Relaxed structures from a DFT study of Al on C's site in C (Fd-3m)

They can include metastable forms and reference structures, such as a clean host or a free molecule. Learned potentials proposed many of the starting structures, and made any amorphous part.

A periodic cell (AlC215, charge -1), relaxed in HSE06:
216
Lattice="0 0 10.6793 0 -10.6793 0 10.6793 0 0" pbc="T T T"
C 0.445 -10.237 0.44
C 4.008 -10.239 0.441
C 7.566 -10.234 0.443
C 2.223 -8.483 0.415
C 5.79 -8.457 0.441
C 9.346 -8.454 0.445
C 0.446 -6.674 0.438
C 4.034 -6.672 0.415
C 7.563 -6.675 0.44
C 2.224 -4.896 0.438
C 5.788 -4.894 0.44
C 9.316 -4.897 0.415
C 0.448 -3.086 0.415
C 4.004 -3.116 0.445
C 7.56 -3.112 0.441
C 2.226 -1.332 0.44
C 5.785 -1.335 0.443
C 9.342 -1.33 0.441
C 3.121 -9.355 1.328
C 6.677 -9.347 1.332
C 10.235 -9.346 1.334
C 1.357 -7.599 1.299
C 4.906 -7.57 1.328
C 8.454 -7.564 1.334
C 3.15 -5.806 1.299
C 6.675 -5.785 1.332
C 10.2 -5.763 1.299
C 1.314 -3.97 1.299
C 4.897 -4.005 1.334
C 8.444 -3.999 1.328
C 3.115 -2.223 1.334
C 6.674 -2.222 1.332
C 10.229 -2.214 1.328
C 1.336 -0.445 1.332
C 4.898 -0.446 1.332
C 8.453 -0.443 1.332
C 2.36 -6.809 2.09
C 0.311 -4.76 2.09
C 2.227 -10.237 2.222
C 5.792 -10.241 2.224
C 9.342 -10.237 2.223
C 0.447 -8.461 2.225
C 4.034 -8.483 2.226
C 7.563 -8.458 2.223
C 5.788 -6.676 2.222
C 9.339 -6.674 2.225
C 4.012 -4.896 2.225
C 7.562 -4.893 2.222
C 2.224 -3.108 2.225
C 5.788 -3.111 2.223
C 9.316 -3.086 2.226
C 0.444 -1.332 2.222
C 4.009 -1.332 2.223
C 7.558 -1.328 2.224
C 4.91 -9.36 3.111
C 8.44 -9.36 3.117
C 1.335 -9.348 3.114
C 3.15 -7.599 3.092
C 6.675 -7.566 3.114
C 10.2 -7.599 3.136
Al 1.335 -5.785 3.114
C 4.899 -5.785 3.114
C 8.452 -5.785 3.114
C 3.15 -3.97 3.136
C 6.675 -4.003 3.114
C 10.2 -3.97 3.092
C 1.335 -2.221 3.114
C 4.91 -2.21 3.117
C 8.44 -2.21 3.111
C 3.117 -0.445 3.114
C 6.675 -0.445 3.114
C 10.233 -0.445 3.114
C 0.444 -10.237 4.005
C 4.009 -10.237 4.004
C 7.558 -10.241 4.004
C 2.224 -8.461 4.003
C 5.788 -8.458 4.004
C 9.316 -8.483 4.001
C 4.012 -6.674 4.003
C 7.562 -6.676 4.005
C 5.788 -4.893 4.005
C 9.339 -4.896 4.003
C 0.446 -3.108 4.003
C 4.034 -3.086 4.001
C 7.563 -3.111 4.004
C 2.227 -1.332 4.005
C 5.792 -1.328 4.004
C 9.342 -1.332 4.004
C 0.311 -6.809 4.138
C 2.36 -4.761 4.138
C 10.229 -9.355 4.899
C 3.115 -9.346 4.893
C 6.674 -9.347 4.895
C 1.314 -7.599 4.928
C 4.897 -7.564 4.893
C 8.444 -7.57 4.899
C 3.15 -5.763 4.928
C 6.675 -5.785 4.895
C 10.2 -5.806 4.928
C 1.357 -3.97 4.928
C 4.906 -3.999 4.899
C 8.454 -4.005 4.893
C 3.121 -2.214 4.899
C 6.677 -2.222 4.895
C 10.235 -2.223 4.893
C 1.335 -0.445 4.895
C 4.898 -0.443 4.895
C 8.453 -0.446 4.895
C 2.226 -10.237 5.787
C 5.785 -10.234 5.784
C 9.342 -10.239 5.787
C 0.448 -8.483 5.813
C 4.004 -8.454 5.783
C 7.56 -8.457 5.787
C 2.225 -6.674 5.79
C 5.788 -6.675 5.787
C 9.316 -6.672 5.813
C 0.447 -4.896 5.79
C 4.034 -4.897 5.813
C 7.563 -4.894 5.787
C 2.223 -3.086 5.813
C 5.79 -3.112 5.787
C 9.346 -3.116 5.783
C 0.445 -1.332 5.787
C 4.008 -1.33 5.787
C 7.566 -1.335 5.784
C 1.333 -9.36 6.689
C 4.895 -9.344 6.673
C 8.453 -9.346 6.675
C 3.115 -7.564 6.675
C 6.674 -7.566 6.676
C 10.229 -7.57 6.684
C 1.336 -5.785 6.677
C 4.91 -5.782 6.689
C 8.44 -5.787 6.689
C 3.121 -3.999 6.684
C 6.677 -4.003 6.676
C 10.235 -4.005 6.675
C 1.338 -2.21 6.689
C 4.897 -2.223 6.675
C 8.455 -2.225 6.673
C 3.117 -0.443 6.676
C 6.675 -0.445 6.674
C 10.233 -0.446 6.676
C 0.446 -10.241 7.57
C 4.006 -10.234 7.563
C 7.564 -10.235 7.564
C 2.226 -8.458 7.566
C 5.785 -8.455 7.563
C 9.342 -8.457 7.568
C 0.444 -6.676 7.566
C 4.009 -6.675 7.566
C 7.558 -6.674 7.57
C 2.227 -4.893 7.566
C 5.792 -4.895 7.57
C 9.342 -4.894 7.566
C 0.445 -3.111 7.566
C 4.008 -3.112 7.568
C 7.566 -3.114 7.563
C 2.225 -1.328 7.57
C 5.786 -1.334 7.564
C 9.344 -1.335 7.563
C 3.117 -9.347 8.452
C 6.675 -9.345 8.453
C 10.233 -9.347 8.455
C 1.335 -7.566 8.453
C 4.898 -7.566 8.452
C 8.453 -7.566 8.455
C 3.117 -5.785 8.453
C 6.675 -5.785 8.453
C 10.233 -5.785 8.453
C 1.335 -4.003 8.453
C 4.898 -4.003 8.455
C 8.453 -4.003 8.452
C 3.117 -2.222 8.455
C 6.675 -2.224 8.453
C 10.233 -2.222 8.452
C 1.335 -0.445 8.453
C 4.896 -0.445 8.453
C 8.454 -0.445 8.453
C 2.225 -10.241 9.337
C 5.786 -10.235 9.343
C 9.344 -10.234 9.344
C 0.445 -8.458 9.341
C 4.008 -8.457 9.339
C 7.566 -8.455 9.344
C 2.227 -6.676 9.34
C 5.792 -6.674 9.337
C 9.341 -6.675 9.341
C 0.444 -4.893 9.34
C 4.009 -4.894 9.341
C 7.558 -4.895 9.337
C 2.226 -3.111 9.341
C 5.785 -3.114 9.344
C 9.342 -3.112 9.339
C 0.446 -1.328 9.337
C 4.006 -1.335 9.344
C 7.564 -1.334 9.343
C 1.338 -9.36 10.218
C 4.897 -9.346 10.232
C 8.455 -9.344 10.234
C 3.121 -7.57 10.222
C 6.677 -7.566 10.231
C 10.235 -7.564 10.232
C 1.335 -5.785 10.23
C 4.91 -5.787 10.218
C 8.44 -5.782 10.218
C 3.115 -4.005 10.232
C 6.674 -4.003 10.231
C 10.229 -3.999 10.222
C 1.333 -2.21 10.218
C 4.895 -2.225 10.234
C 8.453 -2.223 10.232
C 3.117 -0.446 10.231
C 6.675 -0.445 10.233
C 10.233 -0.443 10.231
